Relaxed surfaces of SiCuAlGeAs4 (I-4)

Miller indices refer to the conventional cell with roughly a = 5.6 Å, c = 11.0 Å. A slab's termination, or an adsorbate's site, needn't be the most stable one. Unless it was free, the lattice is the bulk crystal's, which may come from another functional.

A (001) slab (6 Al, 24 As, 6 Cu, 6 Ge and 6 Si atoms), relaxed in r2SCAN with the first 20 atoms held:
48
Lattice="5.5878 0 0 0 11.1756 0 0 0 30.736" pbc="T T F"
Ge 2.794 0 12.602
Cu 0 2.794 12.602
Ge 2.794 5.588 12.602
Cu 0 8.382 12.602
As 4.269 1.393 13.962
As 1.318 4.195 13.962
As 4.269 6.98 13.962
As 1.318 9.783 13.962
Si 0 0 15.368
Al 2.794 2.794 15.368
Si 0 5.588 15.368
Al 2.794 8.382 15.368
As 1.393 1.318 16.774
As 4.195 4.269 16.774
As 1.393 6.906 16.774
As 4.195 9.857 16.774
Cu 2.794 0 18.134
Ge 0 2.794 18.134
Cu 2.794 5.588 18.134
Ge 0 8.382 18.134
Ge 0.431 2.022 7.614
Cu 1.866 0.184 7.794
As 4.655 7.566 8.327
As 1.396 4.129 8.356
As 1.099 9.201 8.443
As 3.887 1.298 8.463
Al 0.008 5.683 9.741
Si 2.886 8.346 9.84
Al 0.045 11.093 9.781
Si 2.734 2.857 9.855
As 1.374 1.468 11.248
As 4.22 4.163 11.201
As 1.453 7.049 11.247
As 4.188 9.725 11.268
As 4.166 6.954 19.43
As 4.074 1.469 19.537
As 1.401 4.206 19.502
As 1.493 9.759 19.5
Si 2.829 8.268 20.845
Al 0.018 0.053 20.903
Si 2.76 2.925 20.978
Al 5.495 5.563 20.968
As 1.798 6.619 22.24
As 4.28 9.619 22.24
As 1.427 1.493 22.415
As 3.605 4.704 22.442
Cu 0.698 8.631 23.078
Ge 2.176 10.491 23.135

A (100) slab (4 Al, 16 As, 4 Cu, 4 Ge and 4 Si atoms), relaxed in r2SCAN:
32
Lattice="5.5878 0 0 0 11.064 0 0 0 25.4728" pbc="T T F"
As 0.993 7.656 7.136
As 4.893 9.525 7.239
Ge 2.862 8.562 8.557
Si 0.431 0.163 8.692
Cu 2.028 1.852 8.838
Al 0.41 6.293 9.108
As 4.166 1.286 9.776
As 1.418 4.092 9.82
As 3.895 6.85 9.998
As 1.401 9.654 10.172
Cu 5.579 8.061 11.201
Ge 5.49 2.712 11.264
Si 2.704 5.354 11.385
Al 2.91 11.033 11.424
As 1.404 6.867 12.685
As 4.351 9.512 12.711
As 1.39 1.335 12.787
As 4.03 3.98 12.762
Al 5.472 5.501 14.049
Si 0.09 10.886 14.088
Ge 2.891 8.244 14.209
Cu 2.803 2.529 14.272
As 1.393 4.122 15.301
As 4.487 1.318 15.475
As 4.216 6.818 15.697
As 1.376 9.624 15.653
Al 2.384 0.761 16.364
Cu 0.766 7.384 16.635
Si 2.363 5.695 16.78
Ge 5.519 3.03 16.916
As 3.489 3.993 18.234
As 1.801 2.124 18.337

A (001) slab (6 Al, 24 As, 6 Cu, 6 Ge and 6 Si atoms), relaxed in r2SCAN with the first 16 atoms held:
48
Lattice="7.9023 0 0 0 7.9023 0 0 0 29.3757" pbc="T T F"
Ge 1.976 1.976 12.602
Cu 5.927 1.976 12.602
Cu 1.976 5.927 12.602
Ge 5.927 5.927 12.602
As 5.985 0.053 13.962
As 5.868 3.899 13.962
As 2.034 4.004 13.962
As 1.917 7.85 13.962
Si 0 0 15.368
Al 3.951 0 15.368
Al 0 3.951 15.368
Si 3.951 3.951 15.368
As 0.053 1.917 16.774
As 3.899 2.034 16.774
As 4.004 5.868 16.774
As 7.85 5.985 16.774
Ge 5.012 1.972 7.229
Ge 2.89 5.931 7.229
Cu 2.694 2.03 7.671
Cu 5.208 5.872 7.671
As 6.069 3.857 8.312
As 1.833 4.045 8.312
As 5.851 0.041 8.452
As 2.052 7.861 8.452
Al 3.951 3.951 9.702
Al 0 0 9.82
Si 0 3.951 9.831
Si 3.951 0 9.912
As 4.009 1.967 11.247
As 7.852 2.03 11.224
As 0.05 5.873 11.224
As 3.894 5.935 11.247
Cu 1.976 1.975 18.053
Cu 5.927 5.928 18.053
Ge 5.927 1.975 18.233
Ge 1.975 5.928 18.233
As 2.022 0.192 19.529
As 1.929 3.759 19.527
As 5.973 4.143 19.527
As 5.881 7.71 19.529
Al 0 0 21.026
Si 3.951 0 20.952
Si 0 3.951 20.951
Al 3.951 3.951 21.024
As 4.648 1.896 22.349
As 7.203 2.057 22.348
As 0.699 5.846 22.348
As 3.254 6.007 22.349

A (110) slab (3 Al, 12 As, 3 Cu, 3 Ge and 3 Si atoms), relaxed in r2SCAN with the first 8 atoms held:
24
Lattice="6.7981 0 0 -2.2052 6.4305 0 0 0 24.1291" pbc="T T F"
As 2.258 0.743 11.021
Si 0 0 11.074
Al 2.296 3.215 11.074
As 4.623 4.054 11.126
Ge 3.399 0 13.049
As 5.685 0.86 12.991
Cu -1.103 3.215 13.049
As 1.122 3.99 13.108
As 2.343 0.795 6.558
As 4.651 3.799 7.021
Al -1.759 6.204 7.655
Si 2.64 2.72 7.764
Cu 3.174 0.302 8.818
As 1.252 4.173 9.023
Ge -1.006 3.219 9.113
As 5.599 0.768 9.165
As 2.289 0.855 15.046
As 4.522 4.025 14.955
Al 6.726 0.066 15.114
Si 2.279 3.246 15.055
Ge -0.8 2.944 16.494
Cu 1.621 6.246 16.457
As 1.322 3.975 17.051
As 5.816 0.732 17.275

A (103) slab (8 Al, 32 As, 8 Cu, 8 Ge and 8 Si atoms), relaxed in r2SCAN with the first 22 atoms held:
64
Lattice="10.4241 0 0 2.9953 10.7667 0 0 0 26.4521" pbc="T T F"
As 7.428 5.179 11.278
As 8.926 10.562 11.278
Cu 8.088 0.65 11.687
Cu 9.586 6.033 11.687
As 11.081 4.249 12.05
As 12.579 9.632 12.05
Si 2.876 5 12.457
Si 4.374 10.383 12.457
As 4.309 3.156 12.904
As 5.807 8.539 12.904
Ge 6.591 3.966 13.226
Ge 8.088 9.35 13.226
As 8.037 2.033 13.594
As 9.534 7.416 13.594
Al 10.305 2.933 13.996
Al 11.803 8.316 13.996
As 1.438 1.045 14.356
As 2.936 6.429 14.356
Cu 3.595 1.9 14.765
Cu 5.093 7.283 14.765
As 5.091 0.115 15.128
As 6.588 5.499 15.128
As 9.532 10.145 7.476
As 7.657 5.688 7.738
Ge 4.455 0.671 7.852
As 1.175 3.812 7.922
As 3.117 9.35 8.075
Al 8.688 0.117 8.429
Al 10.017 5.56 8.494
Cu 5.409 10.113 8.637
As 4.981 2.928 8.833
As 6.846 7.946 8.832
Cu 3.18 4.458 8.932
Si 7.187 3.877 9.324
Si 8.894 9.022 9.427
As 8.715 2.078 9.84
Ge 11.068 2.8 10.034
As 10.48 7.397 9.963
Ge 2.361 8.2 10.063
As 2.118 0.797 10.51
As 3.646 6.142 10.489
Al 4.367 1.704 10.906
Al 5.897 7.052 10.917
Si 7.3 0.908 15.511
Si 8.777 6.261 15.545
As 10.234 4.42 16.001
As 11.657 9.782 15.994
Ge 3.495 10.716 16.338
Ge 2.053 5.335 16.359
As 5.113 8.935 16.451
As 3.722 3.515 16.637
Al 6.064 4.201 17.147
Al 7.41 9.495 17.052
As 7.449 2.14 17.522
Cu 9.725 2.71 17.465
As 8.481 7.36 17.644
Si 4.49 7.21 17.744
Si 3.048 1.705 17.851
Cu 10.927 8.622 17.899
As 2.239 6.802 18.303
As 0.831 1.225 18.371
Ge 6.834 0.016 18.717
As 6.401 6.159 18.702
As 4.379 0.175 19.03

A (102) slab (6 Al, 24 As, 6 Cu, 6 Ge and 6 Si atoms), relaxed in r2SCAN with the first 16 atoms held:
48
Lattice="5.5878 0 0 0 15.726 0 0 0 24.0789" pbc="T T F"
As 1.401 1.959 11.001
Cu 0 3.853 11.04
As 1.318 5.805 11.021
Si 0 7.784 11.04
Ge 0 11.716 11.04
As 1.476 13.662 11.027
Al 0 15.647 11.04
As 1.393 9.71 11.112
Ge 2.794 1.867 13.006
As 4.269 3.814 12.993
Al 2.794 5.799 13.006
As 4.195 7.836 12.967
Cu 2.794 9.73 13.006
As 4.112 11.683 12.987
Si 2.794 13.662 13.006
As 4.186 15.587 13.078
As 1.418 13.639 6.646
As 1.585 5.872 6.876
As 1.596 9.911 6.868
As 1.609 1.851 7.069
Cu 0.546 7.906 7.553
Ge 0.418 15.537 7.647
Al 0.401 3.946 7.693
Si 0.515 11.756 7.65
Cu 2.513 13.69 8.845
Ge 2.72 5.907 8.989
As 4.308 7.809 9.033
Al 2.766 9.745 8.998
As 4.174 11.861 9.028
Si 2.836 1.897 9.092
As 4.065 15.546 9.097
As 4.113 3.862 9.196
As 1.319 9.69 14.858
As 1.384 13.83 14.902
As 1.264 1.796 14.979
Ge 5.556 7.631 15.002
Al 0.025 11.76 14.959
Si 5.542 3.824 15.057
As 1.442 5.694 15.071
Cu 5.295 15.623 15.201
Si 3.158 9.712 16.184
Ge 3.279 13.795 16.413
Al 3.272 1.84 16.453
Cu 3.273 5.759 16.506
As 4.239 7.851 17.023
As 4.25 11.637 17.022
As 4.485 3.815 17.107
As 4.31 15.599 17.452

A (121) slab (5 Al, 20 As, 5 Cu, 5 Ge and 5 Si atoms), relaxed in r2SCAN with the first 15 atoms held:
40
Lattice="6.7981 0 0 0.0913 10.4237 0 0 0 26.0485" pbc="T T F"
As 5.767 8.956 10.965
Si 6.798 2.995 11.336
As 4.54 2.328 11.666
Ge 5.696 6.72 11.945
As 3.41 5.946 12.325
Al 4.502 0.02 12.554
As 2.267 9.648 12.824
Cu 3.399 3.744 13.164
As 1.174 3.006 13.403
Si 2.296 7.468 13.773
As 6.837 6.801 14.103
Ge 1.103 0.769 14.383
As 5.706 10.419 14.763
Al 6.798 4.493 14.992
As 4.472 3.697 15.261
As 5.686 7.431 7.418
As 4.358 0.646 7.831
Ge 0.777 8.805 7.812
As 3.311 4.4 8.2
Al 6.717 0.649 8.341
Cu 5.31 5.468 8.68
Si 4.588 8.912 8.858
As 2.44 8.091 9.327
Ge 3.569 2.368 9.417
As 1.304 1.557 10.022
Al 2.448 5.733 10.027
As 6.84 5.169 10.401
Cu 1.199 9.66 10.652
Cu 5.951 8.233 15.842
As 3.542 7.529 15.852
Si 4.565 1.618 16.356
As 2.196 0.792 16.587
Ge 3.461 5.245 16.789
Al 1.705 8.806 16.88
As 1.228 4.407 17.177
Cu 0.568 2.169 17.575
Si 6.568 6.01 17.972
As 6.588 8.27 18.244
As 5.268 2.217 18.558
As 4.77 4.739 18.831

A (116) slab (7 Al, 28 As, 7 Cu, 7 Ge and 7 Si atoms), relaxed in r2SCAN with the first 24 atoms held:
56
Lattice="7.9023 0 0 0 13.0808 0 0 0 24.629" pbc="T T F"
As 7.85 9.508 10.412
As 5.868 2.886 10.5
As 2.034 2.982 10.456
As 4.004 9.402 10.462
Cu 1.976 5.3 10.875
Ge 5.927 5.3 10.875
Si 0 11.84 10.875
Al 3.951 11.84 10.875
As 0.053 5.822 12.133
As 3.899 5.928 12.083
As 5.985 12.482 12.127
As 1.917 12.387 12.171
Ge 1.976 1.719 12.546
Cu 5.927 1.719 12.546
Al 0 8.259 12.546
Si 3.951 8.259 12.546
As 4.004 2.241 13.804
As 7.85 2.348 13.754
As 5.868 8.806 13.842
As 2.034 8.902 13.798
Si 0 4.679 14.217
Al 3.951 4.679 14.217
Cu 1.976 11.219 14.217
Ge 5.927 11.219 14.217
As 2.688 10.001 6.868
As 5.169 9.932 6.953
As 3.32 3.387 7.077
As 0.794 3.56 7.094
Cu 1.951 11.935 7.898
Ge 5.742 11.994 7.922
Al 4.03 5.48 8.078
Si 0.369 5.461 8.366
As 3.781 0.038 8.749
As 6.165 6.589 8.739
As 7.893 12.883 8.71
As 2.148 6.762 8.866
Cu 5.929 9.106 9.083
Ge 2.031 9.235 9.101
Al 0.043 2.29 9.16
Si 3.911 2.367 9.193
As 3.893 11.847 15.436
As 1.919 5.279 15.491
As 5.989 5.372 15.49
As 0.047 11.66 15.473
Al 0.08 1.085 16.003
Si 3.891 1.15 15.962
Ge 2.021 7.72 15.982
Cu 5.921 7.796 16.024
Cu 1.388 3.523 16.969
Al 4.638 10.063 17.01
Si 7.079 10.062 17.022
As 5.847 1.611 17.237
Ge 6.889 3.768 17.223
As 2.063 1.34 17.419
As 0.036 8 17.372
As 3.914 7.861 17.451
